Relaxed surfaces of Pd3GeSbSn (Pnma)

Miller indices refer to the conventional cell with roughly a = 5.9 Å, b = 3.8 Å, c = 19.9 Å. A slab's termination, or an adsorbate's site, needn't be the most stable one. Unless it was free, the lattice is the bulk crystal's, which may come from another functional.

A (001) slab (4 Ge, 12 Pd, 4 Sb and 4 Sn atoms), relaxed in RPBE:
24
Lattice="3.9789 0 0 0 5.9731 0 0 0 33.1186" pbc="T T F"
Sb 0.995 1.007 7.342
Pd 2.984 2.723 8.224
Pd 2.984 5.956 8.945
Sn 0.995 4.116 9.282
Ge 2.984 1.824 10.676
Pd 0.995 0.03 11.268
Pd 0.995 3.072 11.942
Ge 2.984 4.783 12.533
Sn 0.995 1.118 13.774
Pd 2.984 3.017 14.416
Pd 2.984 5.937 15.217
Sb 0.995 4.155 15.938
Sb 2.984 1.818 17.181
Pd 0.995 0.036 17.902
Pd 0.995 2.956 18.702
Sn 2.984 4.855 19.344
Ge 0.995 1.19 20.586
Pd 2.984 2.902 21.177
Pd 2.984 5.943 21.85
Ge 0.995 4.149 22.443
Sn 2.984 1.857 23.837
Pd 0.995 0.017 24.174
Pd 0.995 3.25 24.895
Sb 2.984 4.966 25.777

A (001) slab with H added as an adsorbate (8 Ge, 1 H, 24 Pd, 8 Sb and 8 Sn atoms), relaxed in RPBE with the first 24 atoms held:
49
Lattice="3.9789 5.9731 0 -3.9789 5.9731 0 0 0 33.1186" pbc="T T F"
Sb -2.984 6.98 6.092
Sb 0.995 6.98 6.092
Pd -0.995 2.723 6.974
Pd -0.995 8.697 6.974
Pd -0.995 5.956 7.695
Pd 2.984 5.956 7.695
Sn 0.995 4.116 8.032
Sn 0.995 10.089 8.032
Ge -0.995 1.824 9.426
Ge -0.995 7.797 9.426
Pd -2.984 6.003 10.018
Pd 0.995 6.003 10.018
Pd 0.995 3.072 10.692
Pd 0.995 9.045 10.692
Ge -0.995 4.783 11.283
Ge 2.984 4.783 11.283
Sn -2.984 7.091 12.524
Sn 0.995 7.091 12.524
Pd -0.995 3.017 13.166
Pd -0.995 8.99 13.166
Pd -0.995 5.937 13.967
Pd 2.984 5.937 13.967
Sb 0.995 4.155 14.688
Sb 0.995 10.128 14.688
Sb -0.998 1.798 15.939
Sb -0.991 7.772 15.939
Pd -2.984 5.997 16.653
Pd 0.995 5.984 16.685
Pd 0.995 2.941 17.457
Pd 0.995 8.894 17.468
Sn -1.01 4.826 18.109
Sn 3 4.826 18.109
Ge -2.984 7.136 19.322
Ge 0.995 7.08 19.319
Pd -1.048 2.867 19.937
Pd -0.941 8.84 19.937
Pd -1.016 5.879 20.627
Pd 3.005 5.879 20.627
Ge 0.995 4.008 21.15
Ge 0.995 10.152 21.262
Sn -1.129 1.798 22.559
Sn -0.86 7.771 22.559
Pd 0.995 5.74 22.93
Pd -2.984 6.068 23.095
Pd 0.995 2.961 23.741
Pd 0.995 9.288 23.704
H -2.984 7.305 24.38
Sb -0.895 4.806 24.615
Sb 2.884 4.806 24.615

A (001) slab with H added as an adsorbate (8 Ge, 1 H, 24 Pd, 8 Sb and 8 Sn atoms), relaxed in RPBE with the first 24 atoms held:
49
Lattice="3.9789 5.9731 0 -3.9789 5.9731 0 0 0 33.1186" pbc="T T F"
Sb -2.984 6.98 6.092
Sb 0.995 6.98 6.092
Pd -0.995 2.723 6.974
Pd -0.995 8.697 6.974
Pd -0.995 5.956 7.695
Pd 2.984 5.956 7.695
Sn 0.995 4.116 8.032
Sn 0.995 10.089 8.032
Ge -0.995 1.824 9.426
Ge -0.995 7.797 9.426
Pd -2.984 6.003 10.018
Pd 0.995 6.003 10.018
Pd 0.995 3.072 10.692
Pd 0.995 9.045 10.692
Ge -0.995 4.783 11.283
Ge 2.984 4.783 11.283
Sn -2.984 7.091 12.524
Sn 0.995 7.091 12.524
Pd -0.995 3.017 13.166
Pd -0.995 8.99 13.166
Pd -0.995 5.937 13.967
Pd 2.984 5.937 13.967
Sb 0.995 4.155 14.688
Sb 0.995 10.128 14.688
Sb -0.983 1.824 15.925
Sb -0.985 7.796 15.924
Pd -2.975 6.016 16.631
Pd 1.011 6.018 16.627
Pd 1.007 2.967 17.449
Pd 1.007 8.939 17.441
Sn -0.984 4.879 18.085
Sn 2.998 4.862 18.088
Ge -2.94 7.183 19.345
Ge 1.027 7.157 19.311
Pd -1.009 2.918 19.895
Pd -0.967 8.886 19.937
Pd -0.928 5.946 20.595
Pd 3.04 5.951 20.572
Ge 1.016 4.13 21.225
Ge 1.017 10.143 21.18
Sn -0.957 1.887 22.517
Sn -0.921 7.845 22.591
Pd -2.932 6.03 22.891
Pd 1.094 5.975 22.933
Pd 1.064 9.289 23.643
Pd 0.996 3.178 23.758
Sb -0.939 5.061 24.5
Sb 2.952 4.893 24.669
H 1.858 3.312 25.263

A (001) slab with H added as an adsorbate (8 Ge, 1 H, 24 Pd, 8 Sb and 8 Sn atoms), relaxed in RPBE with the first 24 atoms held:
49
Lattice="3.9789 5.9731 0 -3.9789 5.9731 0 0 0 33.1186" pbc="T T F"
Sb -2.984 6.98 6.092
Sb 0.995 6.98 6.092
Pd -0.995 2.723 6.974
Pd -0.995 8.697 6.974
Pd -0.995 5.956 7.695
Pd 2.984 5.956 7.695
Sn 0.995 4.116 8.032
Sn 0.995 10.089 8.032
Ge -0.995 1.824 9.426
Ge -0.995 7.797 9.426
Pd -2.984 6.003 10.018
Pd 0.995 6.003 10.018
Pd 0.995 3.072 10.692
Pd 0.995 9.045 10.692
Ge -0.995 4.783 11.283
Ge 2.984 4.783 11.283
Sn -2.984 7.091 12.524
Sn 0.995 7.091 12.524
Pd -0.995 3.017 13.166
Pd -0.995 8.99 13.166
Pd -0.995 5.937 13.967
Pd 2.984 5.937 13.967
Sb 0.995 4.155 14.688
Sb 0.995 10.128 14.688
Sb -0.995 1.817 15.927
Sb -0.995 7.79 15.935
Pd -2.986 6.009 16.636
Pd 0.996 6.009 16.636
Pd 0.991 2.95 17.45
Pd 0.998 8.923 17.45
Sn 2.984 4.844 18.086
Sn -0.995 4.871 18.095
Ge -2.975 7.143 19.33
Ge 0.986 7.143 19.33
Pd -0.995 2.894 19.887
Pd -0.995 8.882 19.948
Pd -0.995 5.938 20.62
Pd 2.984 5.921 20.575
Ge 0.975 4.129 21.187
Ge 1.014 10.102 21.187
Sn -0.995 1.851 22.516
Sn -0.995 7.827 22.617
Pd -2.987 5.989 22.909
Pd 0.998 5.989 22.909
Pd 0.916 3.231 23.682
Pd 1.073 9.205 23.682
Sb 2.984 4.896 24.464
Sb -0.995 5.052 24.591
H 2.984 5.677 26.018

A (001) slab with CO added as an adsorbate (1 C, 8 Ge, 1 O, 24 Pd, 8 Sb and 8 Sn atoms), relaxed in RPBE with the first 24 atoms held:
50
Lattice="3.9789 5.9731 0 -3.9789 5.9731 0 0 0 33.1186" pbc="T T F"
Sb -2.984 6.98 6.092
Sb 0.995 6.98 6.092
Pd -0.995 2.723 6.974
Pd -0.995 8.697 6.974
Pd -0.995 5.956 7.695
Pd 2.984 5.956 7.695
Sn 0.995 4.116 8.032
Sn 0.995 10.089 8.032
Ge -0.995 1.824 9.426
Ge -0.995 7.797 9.426
Pd -2.984 6.003 10.018
Pd 0.995 6.003 10.018
Pd 0.995 3.072 10.692
Pd 0.995 9.045 10.692
Ge -0.995 4.783 11.283
Ge 2.984 4.783 11.283
Sn -2.984 7.091 12.524
Sn 0.995 7.091 12.524
Pd -0.995 3.017 13.166
Pd -0.995 8.99 13.166
Pd -0.995 5.937 13.967
Pd 2.984 5.937 13.967
Sb 0.995 4.155 14.688
Sb 0.995 10.128 14.688
Sb -0.994 1.818 15.929
Sb -0.996 7.791 15.929
Pd -2.984 6.004 16.642
Pd 0.995 6.014 16.633
Pd 0.995 2.955 17.449
Pd 0.995 8.928 17.455
Sn -0.99 4.861 18.095
Sn 2.98 4.861 18.095
Ge -2.984 7.146 19.342
Ge 0.995 7.151 19.317
Pd -0.989 2.896 19.914
Pd -1 8.869 19.914
Pd -0.962 5.939 20.598
Pd 2.951 5.939 20.598
Ge 0.995 10.131 21.148
Ge 0.995 4.067 21.289
Sn -1.019 1.904 22.556
Sn -0.97 7.877 22.556
Pd -2.984 6.05 22.809
Pd 0.995 5.942 22.94
Pd 0.995 9.301 23.635
Pd 0.995 3.184 23.921
Sb -1.047 5.093 24.51
Sb 3.036 5.093 24.51
C 0.995 2.561 25.792
O 0.995 2.201 26.887
